Relaxed point defects in Ba3Ga4O9 (P-1)

Each is one defect in a periodic cell, named by the atoms that it adds and removes. Nearby atoms may have rearranged, and its site needn't be the most stable one. Unless it was free, the lattice is the bulk crystal's, which may come from another functional.

One O vacancy (Ba18Ga24O53, charge +2), relaxed in r2SCAN:
95
Lattice="-9.3539 -7.9645 -0.0054 0.4341 -7.918 9.565 -1.9652 8.0003 9.5777" pbc="T T T"
O -1.686 -0.262 1.19
Ba -8.357 -7.535 1.755
O -6.106 -6.193 1.78
Ga -2.831 -1.478 1.97
O -1.9 -3.068 2.144
Ga -2.972 -4.524 2.44
O -4.563 -3.915 3.275
O -8.514 -9.545 3.406
O -8.758 -5.618 3.612
O -3.277 -1.155 3.812
Ba -5.563 -6.301 4.358
Ga -4.017 -2.694 4.515
Ba -3.114 1.79 4.508
Ba -8.018 -1.776 5.16
Ba -0.885 -1.591 5.174
Ga -2.142 -5.644 5.35
Ga -8.9 -5.733 5.449
O -2.755 -3.779 5.676
O -7.031 -10.196 5.945
O -0.914 1.015 5.928
O -3.439 -6.823 6.019
O -5.134 -2.484 5.966
O -5.085 1.602 6.043
O -9.211 -3.982 6.084
O -7.317 -6.256 6.177
Ga -1.414 4.529 6.946
Ga -3.961 -3.452 7.126
O -2.456 3.048 7.297
O -0.429 -1.857 7.704
O -7.575 -1.75 7.653
Ba -5.3 -0.382 7.749
Ga -1.496 1.511 7.666
Ba -7.563 -8.33 7.791
Ga -3.841 -6.464 7.807
O -4.764 -4.87 7.895
Ba -4.939 3.527 7.983
Ba -7.327 -4.361 8.124
Ba -0.18 -4.407 8.161
O -5.634 -10.525 8.47
O -10.431 -2.557 8.54
O -3.359 -2.423 8.493
O -9.759 0.295 8.514
O -2.625 0.305 8.474
O -6.976 1.661 8.516
O -4.965 -7.697 8.573
O -9.29 -6.243 8.605
O -2.21 -6.242 8.66
Ga -8.974 -1.397 8.734
Ga -1.828 -1.361 8.727
Ga -4.186 -9.385 8.78
Ga -6.664 1.388 10.318
Ga -9 -6.47 10.425
Ga -1.921 -6.456 10.486
O -8.611 -1.658 10.532
O -1.514 -1.633 10.538
O -5.227 2.584 10.452
O -4.022 -9.56 10.646
O -8.165 -8.143 10.638
O -7.528 -5.325 10.596
O -5.868 -0.278 10.555
O -0.422 -5.336 10.682
Ba -5.94 -11.612 10.823
Ba -10.677 -3.456 11.067
Ba -3.576 -3.432 11.054
Ba -5.562 -7.307 11.201
Ba -3.263 0.465 11.319
Ga -7.007 -1.443 11.423
Ga -9.289 -9.346 11.464
O -10.411 -6.073 11.48
O -3.343 -6.037 11.521
O -6.075 -3.01 11.746
O -8.275 -10.885 11.772
Ga -9.362 -12.335 12.22
Ga -7.173 -4.421 12.18
O -8.709 -3.855 13.032
O -1.561 -3.81 13.049
O -3.447 -1.546 13.022
O -6.321 -5.753 13.138
O -4.193 2.201 13.11
O -9.766 -8.881 13.226
O -7.501 -0.939 13.18
Ga -8.894 -2.108 13.679
Ga -1.84 -2.065 13.701
Ba -9.813 -6.156 14.05
Ba -5.348 -1.646 14.684
Ga -6.267 -5.778 14.971
O -7.647 -6.977 15.481
O -1.908 -2.12 15.542
O -6.485 -4.014 15.603
O -2.481 2.054 15.645
Ga -8.01 -3.437 16.479
O -9.048 -4.869 17.013
Ga -8.155 -6.478 17.227
O -4.733 -1.755 17.311
Ba -2.567 -0.292 17.33

One Ba vacancy (Ba17Ga24O54, charge -2), loosely relaxed in r2SCAN:
95
Lattice="-9.3539 -7.9645 -0.0054 0.4341 -7.918 9.565 -1.9652 8.0003 9.5777" pbc="T T T"
O -6.275 -6.012 1.56
Ba -8.249 -7.536 1.933
Ga -2.701 -1.416 1.871
O -1.811 -3.022 2.008
Ga -2.87 -4.435 2.597
O -4.358 -3.74 3.367
O -8.618 -9.679 3.481
O -9.349 -5.839 3.62
O -3.198 -0.911 3.619
Ga -4.601 -2.081 4.142
Ba -3.093 1.766 4.466
Ba -1.138 -1.724 5.149
Ga -8.976 -5.868 5.423
Ga -1.956 -5.766 5.422
O -6.975 -10.265 5.958
O -3.247 -6.961 6.005
O -9.258 -4.082 6.026
O -4.57 -2.211 5.979
O -1.028 0.908 5.994
O -7.422 -6.353 6.147
O -5.043 1.618 6.081
O -2.182 -4.045 6.158
Ga -1.41 4.47 6.921
Ga -3.714 -3.475 7.015
O -2.478 3.035 7.368
O -7.523 -1.852 7.643
Ba -7.566 -8.339 7.692
Ga -3.855 -6.462 7.682
O -4.715 -4.837 7.724
O -0.459 -1.816 7.726
Ga -1.545 1.468 7.698
Ba -5.285 -0.419 7.771
Ba -7.26 -4.499 7.989
Ba -0.219 -4.437 8.061
Ba -4.958 3.521 8.058
O -5.633 -10.558 8.54
O -4.977 -7.695 8.491
O -10.397 -2.613 8.503
O -3.341 -2.482 8.548
O -9.704 0.237 8.472
O -6.915 1.655 8.522
O -9.316 -6.267 8.602
O -2.241 -6.278 8.603
O -2.671 0.309 8.581
Ga -4.192 -9.373 8.732
Ga -8.941 -1.454 8.694
Ga -1.864 -1.376 8.769
Ga -8.987 -6.511 10.402
Ga -1.926 -6.445 10.412
Ga -6.705 1.492 10.385
O -3.879 -9.514 10.549
O -8.649 -1.681 10.503
O -8.203 -8.201 10.632
O -1.122 -8.121 10.633
O -7.511 -5.383 10.579
O -0.536 -5.198 10.582
O -1.579 -1.609 10.589
O -5.938 -0.211 10.589
O -5.198 2.587 10.625
Ba -10.654 -3.485 11.045
Ba -3.617 -3.449 11.025
Ba -5.901 -11.395 11.16
Ba -5.558 -7.46 11.334
O -10.399 -6.099 11.447
Ga -7.047 -1.442 11.394
Ba -3.319 0.508 11.385
Ga -9.349 -9.355 11.495
O -3.339 -6.047 11.467
O -6.107 -3.025 11.578
O -8.42 -10.919 11.891
Ga -7.151 -4.431 12.133
Ga -9.551 -12.343 12.202
O -8.696 -3.899 12.995
O -1.743 -3.751 13.016
O -5.776 -9.401 13.099
O -6.213 -5.651 13.15
O -3.581 -1.487 13.071
O -7.602 -1.039 13.111
O -9.911 -8.821 13.213
O -3.744 2.445 13.173
Ga -8.95 -2.163 13.692
Ga -1.967 -2.024 13.71
Ba -9.777 -6.169 14.031
Ba -7.731 -9.647 14.647
Ba -5.551 -1.413 14.692
Ga -6.217 -5.764 14.987
O -7.611 -6.942 15.489
O -1.893 -2.155 15.541
O -6.451 -4.014 15.656
O -2.299 1.711 15.682
Ga -7.979 -3.475 16.548
O -9.048 -4.904 16.989
Ga -8.115 -6.477 17.258
O -4.759 -1.801 17.251
Ba -2.563 -0.336 17.348

One Ga vacancy (Ba18Ga23O54, charge -3), loosely relaxed in r2SCAN:
95
Lattice="-9.3539 -7.9645 -0.0054 0.4341 -7.918 9.565 -1.9652 8.0003 9.5777" pbc="T T T"
Ga -2.701 -1.368 1.609
Ba -8.332 -7.541 1.818
O -6.155 -5.989 1.897
Ga -2.713 -4.297 2.456
O -8.663 -9.649 3.411
O -4.21 -3.724 3.368
O -3.033 -0.942 3.39
O -9.188 -5.859 3.696
Ga -4.418 -2.003 4.113
Ba -3.158 1.632 4.44
Ba -5.451 -6.01 4.559
Ga -1.867 -5.693 5.16
Ba -8.074 -1.839 5.153
Ba -1.143 -1.764 5.206
Ga -9.09 -5.904 5.533
O -3.921 -1.744 5.874
O -7.114 -10.301 5.959
O -7.493 -6.491 6.12
O -2.19 -4.101 6.101
O -1.147 0.935 6.106
O -9.29 -4.144 6.184
O -4.99 1.707 6.197
O -5.287 -4.255 6.491
Ga -3.745 -3.395 6.827
Ga -1.453 4.398 7.09
O -7.483 -1.905 7.725
O -2.499 3.016 7.715
Ba -7.708 -8.466 7.812
O -0.603 -1.887 7.787
Ba -5.276 -0.398 7.795
Ga -1.625 1.399 7.871
Ba -0.271 -4.501 7.997
Ba -7.177 -4.612 8.071
Ba -5.008 3.715 8.21
O -5.695 -10.581 8.519
O -2.061 -6.203 8.511
O -9.661 0.22 8.508
Ga -4.413 -9.119 8.647
O -3.461 -2.67 8.566
O -10.388 -2.596 8.588
O -5.468 -7.646 8.714
O -9.328 -6.363 8.679
O -2.74 0.209 8.735
O -6.964 1.731 8.657
Ga -8.913 -1.485 8.75
Ga -1.997 -1.51 8.855
Ga -1.893 -6.385 10.281
O -3.953 -9.456 10.447
O -1.067 -8.08 10.506
Ga -8.966 -6.573 10.479
Ga -6.698 1.485 10.49
O -0.401 -5.239 10.633
O -8.663 -1.678 10.576
O -7.523 -5.391 10.684
O -1.617 -1.708 10.674
O -5.963 -0.231 10.659
O -5.15 2.491 10.715
O -8.216 -8.266 10.759
O -3.887 4.981 10.956
Ba -5.884 -11.298 11.107
Ba -10.696 -3.596 11.093
Ba -3.618 -3.51 11.136
Ba -5.544 -7.425 11.321
O -3.267 -6.063 11.444
O -10.372 -6.212 11.535
Ga -7.086 -1.426 11.483
Ga -9.389 -9.415 11.589
O -6.121 -2.981 11.748
Ba -3.36 0.538 11.676
O -8.378 -10.941 11.992
Ga -7.149 -4.429 12.226
Ga -9.482 -12.409 12.256
O -3.284 3.037 13.041
O -8.698 -3.87 13.053
O -1.677 -3.899 13.115
O -3.508 -1.681 13.082
O -5.669 -9.464 13.168
O -6.15 -5.623 13.22
O -7.676 -0.93 13.197
O -9.903 -8.942 13.35
Ga -9.026 -2.131 13.701
Ga -1.934 -2.186 13.824
Ba -9.68 -6.183 14.075
O -5.045 1.025 14.268
Ba -5.47 -1.541 14.623
Ga -6.161 -5.743 15.061
O -2.314 1.64 15.533
O -7.488 -7.013 15.555
O -6.487 -4.007 15.688
O -2.037 -2.35 15.651
Ga -8.042 -3.477 16.532
O -9.06 -4.972 16.905
O -4.962 -1.599 17.186
Ga -8.088 -6.496 17.276
Ba -2.671 -0.292 17.312

One Ga vacancy (Ba18Ga23O54, charge -2, atomic moments summing to 0.8 μB), loosely relaxed in r2SCAN:
95
Lattice="-9.3539 -7.9645 -0.0054 0.4341 -7.918 9.565 -1.9652 8.0003 9.5777" pbc="T T T"
Ga -2.7 -1.388 1.621
Ba -8.314 -7.561 1.823
O -6.155 -5.999 1.913
Ga -2.706 -4.316 2.476
O -8.667 -9.663 3.402
O -4.202 -3.722 3.375
O -3.037 -0.931 3.39
O -9.212 -5.869 3.66
Ga -4.42 -2.001 4.112
Ba -3.178 1.652 4.476
Ba -5.441 -6.015 4.581
Ga -1.872 -5.699 5.178
Ba -8.075 -1.822 5.151
Ba -1.141 -1.761 5.195
Ga -9.087 -5.907 5.499
O -3.933 -1.745 5.874
O -7.139 -10.298 5.965
O -7.498 -6.495 6.11
O -2.186 -4.106 6.126
O -1.137 0.93 6.09
O -9.28 -4.146 6.155
O -5.017 1.704 6.211
O -5.282 -4.273 6.522
Ga -3.752 -3.389 6.827
Ga -1.435 4.397 7.066
O -7.492 -1.883 7.713
O -2.481 3.013 7.686
Ba -7.675 -8.439 7.815
O -0.554 -1.882 7.785
Ba -5.281 -0.399 7.807
Ga -1.605 1.399 7.855
Ba -0.308 -4.482 8.013
Ba -7.202 -4.574 8.062
Ba -4.982 3.671 8.205
O -5.702 -10.499 8.51
O -9.676 0.237 8.523
Ga -4.33 -9.161 8.638
O -5.284 -7.586 8.597
O -2.283 -6.232 8.564
O -3.416 -2.679 8.559
O -10.396 -2.575 8.561
O -9.315 -6.365 8.676
Ga -8.916 -1.467 8.747
O -2.723 0.207 8.714
O -6.973 1.742 8.674
Ga -1.971 -1.502 8.841
O -3.953 -9.432 10.448
Ga -1.943 -6.42 10.37
O -1.093 -8.085 10.471
Ga -8.956 -6.572 10.479
Ga -6.699 1.476 10.504
O -0.482 -5.25 10.586
O -8.662 -1.687 10.568
O -8.19 -8.27 10.729
O -7.505 -5.401 10.682
O -1.6 -1.709 10.657
O -5.964 -0.24 10.661
O -5.148 2.479 10.73
O -3.889 4.967 10.971
Ba -5.872 -11.318 11.103
Ba -10.689 -3.602 11.082
Ba -3.631 -3.494 11.132
Ba -5.563 -7.433 11.35
O -10.359 -6.216 11.538
O -3.323 -6.062 11.474
Ga -7.091 -1.431 11.487
Ga -9.365 -9.422 11.56
Ba -3.348 0.537 11.656
O -6.124 -2.982 11.769
O -8.381 -10.973 11.93
Ga -9.501 -12.419 12.221
Ga -7.153 -4.435 12.231
O -8.703 -3.88 13.059
O -1.683 -3.9 13.09
O -3.497 -1.667 13.073
O -3.273 3.02 13.064
O -5.67 -9.465 13.153
O -6.166 -5.637 13.232
O -7.687 -0.933 13.199
O -9.877 -8.947 13.321
Ga -9.032 -2.139 13.704
Ga -1.917 -2.18 13.796
Ba -9.719 -6.169 14.083
O -5.038 1.014 14.29
Ba -5.464 -1.542 14.623
Ga -6.188 -5.736 15.075
O -7.539 -6.977 15.571
O -2.002 -2.334 15.626
O -2.336 1.657 15.621
O -6.503 -3.999 15.711
Ga -8.052 -3.453 16.544
O -9.082 -4.924 16.982
O -4.885 -1.634 17.189
Ga -8.106 -6.465 17.303
Ba -2.604 -0.349 17.305

One interstitial O atom (Ba18Ga24O55, charge -2), loosely relaxed in r2SCAN:
97
Lattice="-9.3539 -7.9645 -0.0054 0.4341 -7.918 9.565 -1.9652 8.0003 9.5777" pbc="T T T"
Ba -8.298 -7.498 1.795
O -6.061 -6.068 1.842
Ga -2.74 -1.464 1.817
Ga -2.642 -4.556 2.667
O -8.536 -9.492 3.449
O -4.255 -3.794 3.371
O -8.925 -5.67 3.605
O -3.151 -0.997 3.613
Ga -4.578 -2.128 4.125
Ba -5.372 -6.124 4.425
Ba -3.083 1.702 4.511
Ba -1.095 -2.018 5.041
Ga -1.953 -5.753 5.186
Ga -8.916 -5.792 5.442
O -6.946 -10.179 5.947
O -4.688 -2.26 5.97
O -0.928 0.971 5.96
O -3.352 -6.977 6.076
O -9.197 -4.03 6.082
O -5.034 1.652 6.108
O -7.324 -6.279 6.152
O -2.294 -4.161 6.234
Ga -3.776 -3.474 7.04
Ga -1.378 4.494 6.96
O -2.439 3.04 7.352
Ba -7.632 -8.355 7.725
Ga -3.867 -6.44 7.743
O -4.82 -4.85 7.665
O -0.487 -1.888 7.671
O -7.522 -1.782 7.678
Ga -1.499 1.478 7.676
Ba -5.281 -0.373 7.79
Ba -0.297 -4.515 8.021
Ba -7.301 -4.4 8.104
Ba -4.892 3.587 8.149
O -5.687 -10.506 8.532
O -5.05 -7.641 8.54
O -10.368 -2.592 8.543
O -9.703 0.293 8.511
O -2.626 0.29 8.509
O -9.274 -6.244 8.594
O -3.396 -2.475 8.565
O -6.964 1.755 8.601
Ga -4.249 -9.314 8.728
O -2.287 -6.247 8.693
Ga -8.938 -1.408 8.74
Ga -1.869 -1.409 8.73
Ga -8.966 -6.481 10.407
Ga -6.572 1.517 10.425
Ga -1.936 -6.444 10.488
O -1.547 -1.639 10.548
O -5.891 -0.233 10.536
O -3.959 -9.431 10.551
O -8.183 -8.174 10.595
O -7.508 -5.332 10.628
O -0.475 -5.27 10.629
O -8.625 -1.624 10.551
O -5.039 2.551 10.563
O -1.146 -8.115 10.675
Ba -5.842 -11.374 11.081
Ba -3.587 -3.446 11.078
Ba -10.726 -3.478 11.163
O -3.896 4.925 11.218
Ba -5.577 -7.429 11.361
O -10.381 -6.117 11.443
Ga -7.015 -1.382 11.42
Ba -3.282 0.485 11.412
Ga -9.32 -9.343 11.455
O -3.34 -6.029 11.548
O -6.085 -2.961 11.673
O -8.358 -10.897 11.769
Ga -9.429 -12.334 12.195
Ga -7.139 -4.379 12.181
O -8.656 -3.791 13.042
O -3.486 -1.598 13.043
O -5.757 -9.474 13.053
O -1.612 -3.819 13.069
O -9.854 -8.847 13.194
O -6.194 -5.608 13.18
O -7.527 -0.875 13.162
O -4.821 1.72 13.171
O -2.977 3.463 13.383
Ga -1.873 -2.072 13.722
Ga -8.906 -2.045 13.688
Ba -9.865 -6.039 14.035
Ba -7.683 -9.573 14.67
Ba -5.386 -1.492 14.699
Ga -6.206 -5.714 15.016
O -7.593 -6.902 15.514
O -1.88 -2.158 15.56
O -2.417 1.572 15.627
O -6.439 -3.975 15.694
Ga -7.992 -3.427 16.532
O -9.074 -4.863 16.96
Ga -8.119 -6.427 17.261
O -4.795 -1.758 17.281
Ba -2.598 -0.336 17.373

One interstitial O atom (Ba18Ga24O55, charge -1, atomic moments summing to 0.8 μB), loosely relaxed in r2SCAN:
97
Lattice="-9.3539 -7.9645 -0.0054 0.4341 -7.918 9.565 -1.9652 8.0003 9.5777" pbc="T T T"
Ba -8.308 -7.513 1.797
O -1.871 -2.984 1.833
Ga -2.737 -1.388 1.821
O -6.074 -6.055 1.88
Ga -2.743 -4.469 2.607
O -4.295 -3.772 3.406
O -8.577 -9.547 3.455
O -9.047 -5.727 3.602
O -3.186 -0.906 3.594
Ga -4.575 -2.074 4.125
Ba -5.415 -6.149 4.471
Ba -3.104 1.759 4.497
Ba -1.121 -1.808 5.085
Ga -1.975 -5.833 5.312
Ga -8.965 -5.828 5.437
O -6.975 -10.211 5.951
O -4.539 -2.164 5.968
O -0.973 0.932 5.971
O -3.32 -7.042 6.072
O -7.358 -6.33 6.104
O -9.2 -4.068 6.086
O -2.219 -4.122 6.107
O -5.042 1.643 6.112
Ga -3.707 -3.474 6.976
Ga -1.37 4.475 6.97
O -4.807 -4.877 7.425
O -2.437 3.027 7.376
Ba -7.612 -8.37 7.739
Ga -3.874 -6.453 7.727
O -0.486 -1.857 7.673
O -7.5 -1.815 7.686
Ga -1.509 1.457 7.7
Ba -5.275 -0.379 7.802
Ba -0.271 -4.479 8.018
Ba -7.277 -4.434 8.059
Ba -4.92 3.556 8.101
O -5.694 -10.503 8.526
O -5.036 -7.64 8.542
O -9.7 0.264 8.524
O -2.642 0.278 8.543
O -9.26 -6.263 8.58
O -2.296 -6.189 8.649
O -10.347 -2.61 8.55
O -3.336 -2.562 8.555
O -6.969 1.729 8.613
Ga -4.243 -9.328 8.724
Ga -8.914 -1.425 8.746
Ga -1.867 -1.416 8.75
Ga -8.913 -6.48 10.39
Ga -1.941 -6.39 10.448
Ga -6.605 1.522 10.435
O -3.941 -9.462 10.544
O -8.151 -8.182 10.597
O -1.156 -8.071 10.624
O -7.456 -5.318 10.598
O -0.482 -5.222 10.602
O -8.605 -1.628 10.561
O -1.541 -1.61 10.567
O -5.879 -0.203 10.6
O -5.099 2.616 10.575
Ba -5.871 -11.355 11.087
Ba -10.681 -3.484 11.104
Ba -3.584 -3.395 11.106
Ba -5.555 -7.431 11.375
O -10.31 -6.098 11.436
Ba -3.22 0.553 11.431
Ga -9.307 -9.327 11.468
O -3.342 -5.989 11.514
Ga -7.012 -1.37 11.456
O -8.367 -10.89 11.822
O -6.078 -2.939 11.759
Ga -9.46 -12.325 12.195
Ga -7.142 -4.382 12.178
O -8.679 -3.805 13.021
O -5.77 -9.466 13.075
O -1.638 -3.782 13.064
O -3.477 -1.522 13.073
O -9.851 -8.815 13.201
O -6.228 -5.628 13.185
O -7.567 -0.865 13.188
O -4.809 1.801 13.22
O -3.044 3.062 13.155
Ga -8.931 -2.067 13.692
Ga -1.87 -2.04 13.736
Ba -9.796 -6.108 14.032
Ba -7.713 -9.591 14.676
Ba -5.418 -1.585 14.69
Ga -6.218 -5.744 15.019
O -7.598 -6.93 15.53
O -1.851 -2.161 15.572
O -2.372 1.589 15.638
O -6.457 -4.002 15.695
Ga -8.003 -3.445 16.538
O -9.071 -4.883 16.98
Ga -8.125 -6.452 17.275
O -4.792 -1.779 17.278
Ba -2.592 -0.338 17.371

One interstitial Ba atom (Ba19Ga24O54, charge +2), relaxed in r2SCAN:
97
Lattice="-9.3539 -7.9645 -0.0054 0.4341 -7.918 9.565 -1.9652 8.0003 9.5777" pbc="T T T"
Ba -8.353 -7.545 1.791
Ga -2.656 -1.486 1.791
O -6.132 -6.078 1.883
O -1.742 -3.105 2.132
Ga -2.979 -4.452 2.535
O -4.439 -3.834 3.451
O -3.196 -0.899 3.486
O -8.742 -9.552 3.596
O -9.194 -5.813 3.639
Ga -4.547 -2.073 4.09
Ba -5.519 -6.202 4.458
Ba -8.026 -1.879 5.152
Ga -2.033 -5.928 5.448
Ba -1.306 -1.231 5.361
Ga -9.06 -5.778 5.471
O -7.029 -10.167 5.946
O -4.272 -2.07 5.918
O -3.389 -7.061 5.957
O -2.071 -4.106 6.039
O -7.469 -6.368 6.111
O -1.213 1.237 6.104
O -4.938 1.761 6.063
O -9.269 -4.049 6.151
Ga -3.6 -3.477 6.917
Ga -1.469 4.471 6.969
O -4.748 -4.883 7.28
Ga -3.88 -6.481 7.689
O -7.382 -1.894 7.714
O -0.446 -1.822 7.745
Ba -5.264 -0.332 7.723
Ba -7.587 -8.384 7.848
Ga -1.573 1.547 7.915
Ba -7.233 -4.501 8.103
Ba -0.181 -4.444 8.064
O -2.305 3.233 8.086
Ba -4.941 3.624 8.053
O -10.361 -2.258 8.261
O -5.695 -10.501 8.475
O -2.223 -6.249 8.47
O -3.25 -2.635 8.531
O -4.997 -7.644 8.573
O -2.676 0.24 8.587
O -9.616 0.368 8.555
O -6.934 1.821 8.595
Ga -4.215 -9.359 8.71
O -9.285 -6.349 8.739
Ga -8.805 -1.307 8.66
Ga -1.849 -1.431 8.818
Ga -1.94 -6.5 10.297
Ga -6.697 1.497 10.4
O -3.845 -9.67 10.504
O -1.153 -8.207 10.456
O -0.444 -5.394 10.543
Ba -10.627 -3.512 10.477
O -8.646 -1.688 10.485
Ga -9.016 -6.469 10.565
O -7.615 -5.233 10.643
O -1.564 -1.604 10.633
O -5.945 -0.213 10.579
O -5.212 2.621 10.567
O -8.228 -8.119 10.911
Ba -5.902 -11.404 11.026
Ba -3.675 -3.426 11.02
O -3.37 -6.046 11.306
Ba -5.565 -7.482 11.387
Ga -7.071 -1.398 11.424
Ba -3.315 0.485 11.377
Ga -9.336 -9.441 11.559
O -10.429 -5.958 11.627
O -8.387 -11.014 11.733
O -6.142 -2.946 11.855
Ga -9.5 -12.429 12.115
Ga -7.256 -4.359 12.236
O -1.714 -3.854 12.884
O -8.816 -3.748 13.034
O -3.517 -1.532 13.009
O -5.751 -9.487 13.065
O -7.648 -0.821 13.131
O -6.487 -5.739 13.208
O -4.093 2.284 13.179
O -9.837 -9.08 13.359
Ga -1.986 -2.2 13.712
Ga -8.996 -1.97 13.693
Ba -2.021 3.912 13.667
Ba -2.733 -6.093 13.858
Ba -9.368 -6.603 14.05
Ba -5.436 -1.707 14.632
Ga -6.166 -5.751 15.025
O -2.244 1.684 15.393
O -2.276 -2.562 15.505
O -7.377 -7.077 15.646
O -6.47 -4.003 15.634
Ga -8.01 -3.414 16.465
O -9.06 -4.902 16.774
O -4.787 -1.71 17.21
Ba -2.546 -0.372 17.194
Ga -8.066 -6.381 17.265

One interstitial Ga atom (Ba18Ga25O54, charge +3), loosely relaxed in r2SCAN:
97
Lattice="-9.3539 -7.9645 -0.0054 0.4341 -7.918 9.565 -1.9652 8.0003 9.5777" pbc="T T T"
Ba -8.649 -7.464 1.141
Ga -2.791 -1.394 1.822
O -1.765 -2.942 2.092
O -6.295 -6.448 2.35
Ga -2.884 -4.32 2.563
O -8.94 -5.963 3.439
O -4.363 -3.613 3.409
O -8.343 -8.944 3.548
O -3.215 -0.828 3.566
Ga -7.207 -7.455 3.718
Ga -4.64 -1.917 4.147
Ba -3.197 1.776 4.485
Ba -4.955 -5.675 4.727
Ba -1.12 -1.689 5.087
Ga -9.012 -5.938 5.301
O -7.302 -6.761 5.444
Ga -1.838 -5.746 5.413
O -1.006 0.916 5.931
O -7.29 -10.451 6.001
O -3.131 -7.017 6.017
O -9.034 -4.261 6.049
O -4.532 -2.102 5.976
O -2.22 -4.026 6.057
O -5.119 1.684 6.143
Ga -1.229 4.349 6.937
Ga -3.695 -3.399 6.997
O -4.782 -4.897 7.281
O -2.438 3.019 7.34
Ga -3.814 -6.451 7.694
O -7.364 -1.886 7.729
O -0.562 -1.748 7.651
Ga -1.529 1.437 7.686
Ba -7.625 -8.444 7.753
Ba -5.284 -0.359 7.855
Ba -0.254 -4.317 8.041
Ba -7.256 -4.425 8.126
Ba -5.002 3.484 8.125
O -9.789 0.04 8.293
O -5.758 -10.435 8.496
O -4.972 -7.648 8.457
O -9.231 -6.309 8.497
O -10.037 -2.906 8.546
O -2.255 -6.097 8.565
O -3.394 -2.547 8.6
O -2.67 0.319 8.605
Ga -4.228 -9.361 8.687
Ga -8.824 -1.511 8.709
Ga -1.921 -1.391 8.78
O -7.18 1.516 8.864
Ga -9.001 -6.501 10.34
O -1.322 -8.127 10.434
Ga -2.051 -6.393 10.371
O -3.955 -9.568 10.511
O -8.203 -8.182 10.547
O -7.598 -5.26 10.596
O -0.527 -5.306 10.565
O -1.56 -1.675 10.575
O -8.639 -1.493 10.574
Ga -6.817 1.402 10.665
O -5.609 2.81 10.701
O -5.873 -0.169 10.917
Ba -10.633 -3.524 10.962
Ba -5.865 -11.385 11.062
Ba -3.618 -3.401 11.158
Ba -5.625 -7.429 11.34
Ga -9.284 -9.405 11.416
O -10.417 -6.069 11.379
O -3.421 -5.979 11.46
Ba -3.221 0.419 11.502
Ga -7.095 -1.373 11.561
O -8.356 -10.991 11.715
O -6.169 -2.916 11.946
Ga -9.413 -12.434 12.139
Ga -7.252 -4.383 12.187
O -8.855 -3.743 12.933
O -5.832 -9.4 13.047
O -9.804 -8.863 13.136
O -1.525 -3.894 13.106
O -6.503 -5.709 13.207
O -3.408 -1.623 13.205
O -4.14 2.315 13.168
O -7.675 -0.821 13.357
Ga -1.748 -2.133 13.744
Ga -8.996 -2.145 13.807
Ba -9.633 -6.225 13.94
Ba -7.708 -9.633 14.721
Ba -5.452 -1.701 14.681
Ga -6.297 -5.76 15.033
O -7.617 -6.972 15.596
O -1.49 -2.154 15.566
O -2.178 1.789 15.582
O -6.599 -4.025 15.705
Ga -8.112 -3.52 16.624
Ba -2.674 -0.34 17.062
O -4.796 -1.863 17.229
Ga -8.197 -6.546 17.305
O -9.074 -4.935 17.292

One interstitial Ga atom (Ba18Ga25O54, charge +1), loosely relaxed in r2SCAN:
97
Lattice="-9.3539 -7.9645 -0.0054 0.4341 -7.918 9.565 -1.9652 8.0003 9.5777" pbc="T T T"
O -6.174 -6.161 1.843
Ba -8.375 -7.652 1.883
Ga -2.619 -1.371 1.94
O -1.758 -2.994 2.113
Ga -5.685 -2.728 2.124
Ga -2.896 -4.374 2.524
O -8.573 -9.621 3.44
O -4.341 -3.575 3.417
O -9.167 -5.771 3.595
O -2.998 -0.861 3.729
Ba -5.472 -6.088 4.374
Ga -4.392 -1.912 4.355
Ba -3.098 1.813 4.513
Ba -0.955 -1.711 5.226
Ga -8.99 -5.807 5.432
Ga -2.076 -5.843 5.379
O -7.029 -10.174 5.943
O -3.438 -6.996 5.98
O -2.28 -4.075 6.042
O -0.959 0.935 6.009
O -7.354 -6.286 6.055
O -9.237 -4.047 6.067
O -4.655 -2.222 6.111
O -5.06 1.611 6.108
Ga -1.413 4.482 6.955
Ga -3.726 -3.513 7.058
O -2.453 3.027 7.409
O -4.805 -4.918 7.538
O -7.54 -1.758 7.628
Ga -3.905 -6.524 7.735
Ga -1.522 1.461 7.726
Ba -7.59 -8.329 7.783
O -0.397 -1.876 7.793
Ba -5.3 -0.356 7.835
Ba -0.398 -4.486 7.879
Ba -4.96 3.554 8.03
Ba -7.314 -4.379 8.064
O -5.7 -10.575 8.473
O -10.385 -2.542 8.506
O -2.639 0.241 8.536
O -5.008 -7.725 8.592
O -2.277 -6.273 8.585
O -9.286 -6.234 8.617
O -3.241 -2.629 8.598
O -7.067 1.792 8.577
Ga -8.938 -1.372 8.704
Ga -4.259 -9.439 8.815
Ga -1.825 -1.425 8.807
Ba -7.024 -12.317 10.029
Ga -8.996 -6.447 10.436
Ga -1.895 -6.407 10.398
Ga -6.687 1.55 10.388
O -8.614 -1.61 10.517
O -5.226 2.696 10.548
O -1.115 -8.103 10.605
O -7.545 -5.267 10.611
O -0.426 -5.221 10.551
O -1.575 -1.576 10.633
O -5.907 -0.143 10.585
O -3.846 -9.5 10.669
O -8.205 -8.119 10.682
Ba -10.595 -3.47 11.026
Ba -3.616 -3.412 11.128
Ba -5.575 -7.299 11.286
Ga -7.033 -1.33 11.433
Ba -3.285 0.514 11.365
Ga -9.325 -9.326 11.508
O -10.418 -6.044 11.479
O -3.276 -6.018 11.484
O -6.098 -2.895 11.718
O -8.438 -10.919 11.826
Ga -9.556 -12.328 12.219
Ga -7.141 -4.339 12.17
O -8.675 -3.821 13.045
O -5.507 -9.275 13.1
O -6.144 -5.562 13.129
O -1.723 -3.766 13.057
O -3.51 -1.461 13.072
O -4.252 2.239 13.144
O -7.576 -0.849 13.178
O -9.836 -8.843 13.268
Ga -8.912 -2.077 13.687
Ga -1.916 -2.018 13.74
Ba -9.764 -6.162 14.026
Ba -7.623 -9.675 14.598
Ba -5.418 -1.632 14.7
Ga -6.195 -5.754 14.95
O -7.586 -6.957 15.422
O -6.469 -4.011 15.615
O -1.981 -2.213 15.567
O -2.411 1.642 15.564
Ga -8.01 -3.434 16.432
O -9.095 -4.889 16.874
Ga -8.137 -6.486 17.134
O -4.804 -1.775 17.331
Ba -2.57 -0.378 17.347
O -9.288 -7.587 18.064
